Relaxed crystal structures

Lu2AsO2 (Ibam), relaxed in r2SCAN:
{"group": "Ibam", "cell": {"a": 10.547, "b": 5.303, "c": 12.608}, "sites": [["Lu", "16k", 0.1235, 0.2461, 0.3369], ["O", "4a", 0, 0, 0.25], ["O", "4b", 0.5, 0, 0.25], ["O", "8f", 0.2503, 0, 0.25], ["As", "8j", 0.098, 0.1606, 0]]}

Lu2AsO2 (I4/mmm), no spin, relaxed in r2SCAN:
{"group": "I4/mmm", "cell": {"a": 3.69, "c": 12.492}, "sites": [["Lu", "4e", 0, 0, 0.3396], ["O", "4d", 0, 0.5, 0.25], ["As", "2a", 0, 0, 0]]}

Gd2O2Te (P-3m1), relaxed in r2SCAN:
{"group": "P-3m1", "cell": {"a": 3.958, "c": 7.279}, "sites": [["Gd", "2d", "1/3", "2/3", 0.3042], ["O", "2d", "1/3", "2/3", 0.6185], ["Te", "1a", 0, 0, 0]]}

La2O2Te (P-3m1), no spin, relaxed in r2SCAN:
{"group": "P-3m1", "cell": {"a": 4.157, "c": 7.571}, "sites": [["La", "2d", "1/3", "2/3", 0.3022], ["O", "2d", "1/3", "2/3", 0.6166], ["Te", "1a", 0, 0, 0]]}

Lu2O2Te (Pnma), no spin, relaxed in r2SCAN:
{"group": "Pnma", "cell": {"a": 7.614, "b": 12.402, "c": 3.931}, "sites": [["Lu", "8d", 0.1252, 0.5841, 0.2537], ["O", "8d", 0.1249, 0.5035, 0.7557], ["Te", "4c", 0.127, 0.25, 0.3691]]}
